Relaxed structures: amorphous Fe57Co21B17C5

A learned potential made each cell by melting and quenching, and DFT then relaxed it at 0 K.

A cell of the glass, with its volume free (17 B, 5 C, 21 Co and 57 Fe atoms), relaxed in r2SCAN:
100
Lattice="10.0966 0 0 0 10.0966 0 0 0 10.0966" pbc="T T T"
B 5.555 4.555 0.14
Fe 3.696 5.661 0.071
Fe 2.028 9.517 0.058
Co 1.266 4.317 0.21
Fe 7.813 7.49 0.41
Fe 8.141 0.196 0.544
Fe 7.606 4.711 0.521
Co 3.889 3.263 0.59
Fe 9.883 6.391 0.775
Co 9.958 8.861 1.002
B 3.863 9.604 1.125
Fe 5.771 6.395 1.315
Fe 5.89 9.116 1.27
Fe 0.501 1.337 1.374
Co 2.918 1.224 1.585
Fe 5.518 1.337 1.578
B 1.352 7.648 1.673
Fe 3.454 7.63 1.785
Co 5.864 3.685 1.915
Fe 9.646 4.08 1.942
Fe 8.039 2.231 2.003
Fe 1.982 3.295 2.225
B 7.24 0.359 2.413
C 7.588 4.115 2.4
Fe 3.959 5.178 2.457
Fe 1.437 5.683 2.461
Co 7.89 8.383 2.54
Fe 7.885 6.032 2.577
Fe 1.649 9.488 2.619
Fe 9.294 0.252 3.14
B 9.894 2.318 3.141
Fe 4.07 9.845 3.163
Co 4.106 2.558 3.267
Co 5.44 7.357 3.381
Fe 10.003 7.644 3.379
B 9.597 5.526 3.746
Fe 2.442 7.354 3.923
Fe 6.334 9.524 3.939
Fe 1.667 1.452 3.972
Fe 6.631 1.912 3.963
Fe 8.297 3.91 4.146
Fe 6.056 4.706 4.06
Fe 0.598 3.767 4.325
Fe 2.793 4.609 4.406
B 2.581 9.329 4.494
B 0.931 5.936 4.588
Fe 7.773 6.585 4.866
Co 8.399 8.966 4.889
C 3.314 2.097 5.027
Co 0.687 9.482 5.07
Fe 4.336 6.288 5.153
Co 4.471 8.759 5.214
Fe 4.954 1.032 5.323
Fe 9.041 1.679 5.269
Fe 4.624 3.476 5.568
B 7.545 4.625 5.938
Fe 2.742 0.494 6.04
C 0.267 2.949 6.121
Fe 9.586 4.827 6.096
Fe 10.034 7.435 6.065
Fe 2.183 3.15 6.214
Fe 6.832 0.081 6.342
Fe 2.55 8.023 6.287
Co 1.846 5.847 6.382
Co 6.1 7.67 6.368
Fe 6.594 2.673 6.593
B 3.651 4.893 6.619
Co 5.854 5.283 6.589
B 7.972 8.282 6.804
Fe 0.809 1.298 7.027
Fe 9.149 9.881 6.958
Fe 7.973 6.353 7.268
Co 4.057 1.886 7.484
Fe 4.534 9.489 7.455
Fe 1.087 8.994 7.732
Fe 4.004 6.681 7.766
B 5.861 1.053 8.034
Fe 0.199 3.391 8.052
Fe 7.915 4.143 8.139
B 2.554 0.352 8.168
Fe 7.977 1.43 8.234
Co 0.215 5.857 8.245
Fe 2.521 4.442 8.342
Co 4.897 4.116 8.366
B 2.918 8.537 8.38
Fe 6.694 8.984 8.57
Fe 9.3 8.079 8.776
C 3.594 2.839 8.944
Fe 6.191 6.164 8.942
Co 10.071 0.515 9.188
B 8.461 6.013 9.226
Co 1.962 2.004 9.39
Fe 4.259 0.721 9.561
Fe 1.796 7.089 9.586
B 6.364 0.644 9.697
Co 6.48 2.653 9.725
B 9.475 4.629 9.704
Co 4.279 8.137 9.735
Fe 9.155 2.618 10.006
C 6.067 7.78 9.976

A cell of the glass, with its volume free (17 B, 5 C, 21 Co and 57 Fe atoms), relaxed in r2SCAN:
100
Lattice="10.0795 0 0 0 10.0795 0 0 0 10.0795" pbc="T T T"
Fe 2.933 1.501 0.082
Fe 0.171 1.821 0.06
Fe 0.722 6.016 0.158
Fe 5.197 7.61 0.317
Co 2.653 7.882 0.685
Fe 6.785 9.897 0.698
Fe 0.079 8.135 0.94
Co 9.509 3.861 1.045
Fe 6.943 4.061 1.008
B 6.653 6.172 1.038
Fe 5.368 2.029 1.062
Fe 4.329 9.76 1.088
Co 4.85 5.219 1.468
Fe 1.861 9.981 1.514
Co 3.437 3.397 1.728
C 8.667 9.103 1.676
Co 9.792 0.491 1.925
Co 7.334 7.809 1.907
Co 7.707 1.934 1.987
B 1.305 6.979 2.105
Fe 1.573 4.848 2.184
B 3.046 6.445 2.168
C 5.764 8.861 2.175
Fe 1.362 2.328 2.295
Fe 9.391 5.901 2.553
Co 4.83 7.322 2.736
C 10.076 3.835 2.856
Co 5.843 0.571 2.964
Fe 3.46 1.057 3.025
Co 5.502 3.165 3.084
Fe 6.527 5.615 3.194
Fe 9.878 8.193 3.276
Fe 2.591 8.479 3.317
Fe 8.13 3.967 3.457
Co 8.198 9.963 3.495
Co 9.563 2.1 3.749
B 3.405 3.085 3.74
Fe 3.879 5.116 3.674
Fe 0.9 0.186 4.052
Fe 1.724 6.37 4.123
Fe 7.107 7.706 4.272
Co 4.704 9.099 4.266
Fe 7.197 1.957 4.38
Fe 0.543 4.213 4.658
Co 2.09 2.062 4.87
B 8.924 8.691 5.136
Fe 4.733 1.724 5.224
Fe 9.513 6.661 5.235
Fe 6.012 3.94 5.252
Fe 6.647 9.945 5.324
Fe 5.181 6.268 5.394
B 3.169 5.907 5.549
Fe 2.973 10 5.538
B 0.215 2.042 5.596
Fe 1.079 8.318 5.561
Fe 3.338 3.895 5.693
Fe 8.832 0.572 5.82
Fe 7.667 5.438 5.8
B 5.514 8.194 5.841
Co 8.642 3.212 5.854
B 9.63 4.824 6.522
Fe 3.382 7.754 6.491
Fe 1.406 5.741 6.64
Fe 7.487 7.931 6.604
Co 1.147 0.74 6.799
Fe 6.792 1.984 6.93
Fe 1.308 3.272 6.917
Co 5.059 9.818 6.986
B 5.92 5.369 7.139
B 1.911 9.066 7.3
Fe 3.3 1.785 7.417
Fe 5.064 3.532 7.408
Fe 9.639 8.915 7.368
Fe 3.644 5.518 7.634
Co 9.209 6.442 7.731
Fe 5.417 7.459 7.822
Fe 9.367 1.832 7.856
B 7.245 6.203 7.936
Fe 7.353 9.988 7.995
Co 7.642 4.124 8.1
Fe 1.621 7.372 8.444
B 1.492 1.831 8.542
Co 0.014 4.365 8.508
C 1.774 5.264 8.573
Fe 3.535 9.267 8.764
Fe 5.244 1.169 8.936
B 3.717 7.205 8.925
B 5.679 9.2 9.083
B 6.119 3.161 9.177
B 9.691 7.772 9.153
Fe 7.5 7.856 9.236
Fe 1.165 9.814 9.158
Fe 5.8 5.415 9.293
C 8.846 3.326 9.413
Fe 4.163 3.523 9.542
Fe 7.627 1.903 9.653
Fe 8.952 9.831 9.799
Fe 1.743 3.638 9.986
Co 3.119 5.624 10.048
Fe 8.424 5.779 9.957

A cell of the glass, with its volume free (17 B, 5 C, 21 Co and 57 Fe atoms), relaxed in r2SCAN:
100
Lattice="10.0715 0 0 0 10.0715 0 0 0 10.0715" pbc="T T T"
Fe 8.705 6.035 0.15
Fe 5.818 6.816 0.27
Fe 7.227 0.522 0.48
Fe 0.263 1.193 0.488
Fe 0.585 3.732 0.55
Co 6.978 4.374 0.615
B 9.722 7.777 0.62
Co 1.293 6.607 0.943
Fe 4.848 9.574 0.928
Fe 8.383 2.526 1.12
Fe 2.526 0.542 1.24
Fe 2.909 2.883 1.246
C 4.376 7.646 1.26
Fe 7.598 8.2 1.297
Fe 5.583 2.081 1.377
Fe 4.9 4.52 1.435
Fe 0.49 9.017 2.121
Co 7.194 5.989 2.246
Fe 3.468 6.09 2.175
Co 8.765 0.321 2.283
Fe 2.884 8.426 2.279
Fe 9.3 4.305 2.403
C 7.267 1.648 2.455
Co 1.643 4.587 2.5
Fe 9.495 6.726 2.49
Fe 0.852 2.062 2.821
Co 5.333 7.757 2.838
Fe 6.496 9.957 2.819
Co 6.831 3.646 2.945
C 2.719 1.609 2.973
Fe 4.219 0.444 3.158
Fe 4.052 3.172 3.303
C 9.985 0.482 3.727
Fe 8.729 2.214 3.789
B 0.393 5.339 3.95
Fe 5.529 5.311 3.9
Fe 1.584 7.124 3.869
Co 1.858 9.957 3.96
B 3.815 6.612 4.181
Co 7.46 7.44 4.203
Fe 6.311 1.888 4.358
Fe 8.349 5.114 4.408
Fe 9.678 8.743 4.38
B 5.794 8.93 4.454
Fe 2.686 4.878 4.583
B 9.621 6.753 4.558
B 5.438 7.22 4.819
Co 2.709 2.098 4.941
Fe 0.59 3.448 4.947
Fe 3.657 8.496 4.863
Fe 7.757 9.924 4.968
B 6.985 3.743 5.223
Fe 4.77 0.558 5.393
Fe 4.851 3.566 5.522
Fe 0.325 0.917 5.619
B 2.521 6.791 5.735
Co 8.359 2.085 6.054
Fe 0.608 5.722 6.072
Fe 6.611 5.696 6.217
Fe 4.343 6.076 6.194
Fe 1.117 8.331 6.222
Fe 8.673 7.24 6.308
Fe 6.184 8.371 6.447
Fe 2.633 0.12 6.531
Fe 8.609 4.381 6.674
Fe 6.567 0.68 6.921
B 1.92 2.018 6.852
Fe 2.625 4.115 7.081
Co 8.844 9.51 7.057
Co 0.274 2.901 7.323
Fe 3.775 8.121 7.277
Fe 4.035 2.059 7.361
Fe 6.542 3.067 7.355
B 4.835 4.287 7.423
B 4.649 10.056 7.403
Co 2.199 6.498 7.832
B 5.787 6.955 7.931
Co 0.835 0.487 8.075
B 8.688 5.873 8.074
B 1.952 8.679 8.139
Fe 8.445 1.482 8.519
Fe 0.562 5.004 8.508
Co 6.689 5.176 8.538
Fe 0.088 7.488 8.471
Co 7.666 7.619 8.527
B 7.378 9.683 8.557
Fe 4.322 5.812 8.655
Fe 5.568 8.811 8.872
Co 3.317 10.064 8.94
Co 5.622 1.14 9
Co 2.132 2.456 9.01
Fe 8.627 3.812 9.005
C 0.051 2.471 9.144
Fe 4.717 3.441 9.343
B 6.88 2.692 9.526
Fe 9.09 9.399 9.667
Fe 3.251 7.636 9.802
B 3.894 1.582 9.99
Fe 2.641 4.956 9.975
Co 1.338 8.944 10.034

A cell of the glass, with its volume free (17 B, 5 C, 21 Co and 57 Fe atoms), relaxed in r2SCAN:
100
Lattice="10.0574 0 0 0 10.0574 0 0 0 10.0574" pbc="T T T"
Co 9.742 7.76 0.018
Fe 2.101 8.213 0.053
B 5.237 0.774 0.154
Fe 7.408 7.337 0.241
Fe 8.462 9.716 0.535
Fe 2.579 1.053 0.917
Fe 2.669 3.838 0.99
Fe 5.133 6.927 0.999
Co 0.06 4.007 1.097
Fe 4.084 9.125 1.085
Fe 1.352 6.26 1.201
Fe 5.052 4.428 1.331
Fe 7.158 1.44 1.54
Co 7.767 3.863 1.527
Co 9.938 1.159 1.632
B 6.775 5.598 1.733
Co 8.96 6.127 1.819
C 8.346 8.125 1.793
Fe 6.337 9.349 1.835
Fe 4.726 1.833 1.917
B 3.352 5.512 2.098
Fe 0.249 8.316 2.223
Fe 2.916 7.506 2.555
C 3.04 1.589 2.835
Fe 1.311 2.585 2.777
Fe 6.956 7.286 2.817
B 9.431 4.401 2.856
B 4.938 8.121 2.874
Fe 1.745 9.959 2.888
Fe 8.526 9.746 3.112
Fe 8.648 2.403 3.188
Co 6.192 3.2 3.171
Fe 1.444 5.008 3.17
Fe 3.636 3.665 3.408
Fe 5.064 6.019 3.421
Fe 4.151 9.998 3.382
Fe 7.658 5.003 3.749
Co 6.642 0.833 3.931
B 9.728 5.723 4.029
Co 1.143 7.237 4.207
B 0.138 9.074 4.317
Fe 8.719 7.508 4.381
Fe 6.153 8.663 4.627
Fe 0.169 1.207 4.688
Co 2.611 1.662 4.685
B 1.796 3.575 4.725
Co 9.874 3.739 4.69
Co 3.072 5.68 4.744
Fe 4.948 1.999 4.916
B 6.892 6.487 4.893
Fe 3.685 8.036 4.923
Fe 5.514 4.375 5.121
Fe 1.934 9.563 5.305
B 4.513 9.998 5.39
Fe 7.535 2.661 5.456
Fe 8.556 9.713 5.635
Co 8.764 5.59 5.91
C 2.074 7.17 5.917
Co 3.345 3.648 6.015
Fe 5.221 6.601 5.979
Fe 1.093 5.232 6.212
Co 0.13 7.843 6.393
B 9.198 3.595 6.533
Co 7.324 7.76 6.53
Fe 6.408 0.57 6.581
Fe 1.165 2.647 6.674
Fe 3.542 1.09 6.893
C 4.724 4.763 6.94
Co 8.986 1.533 7.121
Fe 6.81 5.136 7.051
Fe 4.77 8.779 7.094
Fe 0.881 0.229 7.336
Fe 5.366 2.81 7.276
Fe 3.391 6.262 7.316
Fe 2.362 8.369 7.453
Fe 7.671 3.239 8.041
Fe 8.831 6.645 8.149
Fe 2.552 4.045 8.235
Fe 8.584 9.284 8.163
Fe 9.812 4.291 8.344
B 5.172 0.912 8.386
C 7.25 7.851 8.431
B 0.465 8.409 8.355
B 2.175 1.453 8.46
Fe 1.228 6.425 8.529
Co 5.656 6.823 8.478
Co 7.154 1.029 8.87
Fe 4.962 4.622 8.917
Fe 3.469 9.946 8.971
B 4.004 7.884 9.068
Fe 5.959 9.097 9.265
Fe 3.886 2.339 9.42
Fe 1.074 2.589 9.64
Co 7.496 5.033 9.605
Fe 0.657 0.108 9.668
B 1.307 4.774 9.737
Co 3.309 5.989 9.905
Co 8.806 2.321 9.967
Fe 6.177 2.831 10.004
B 9.738 5.692 9.959
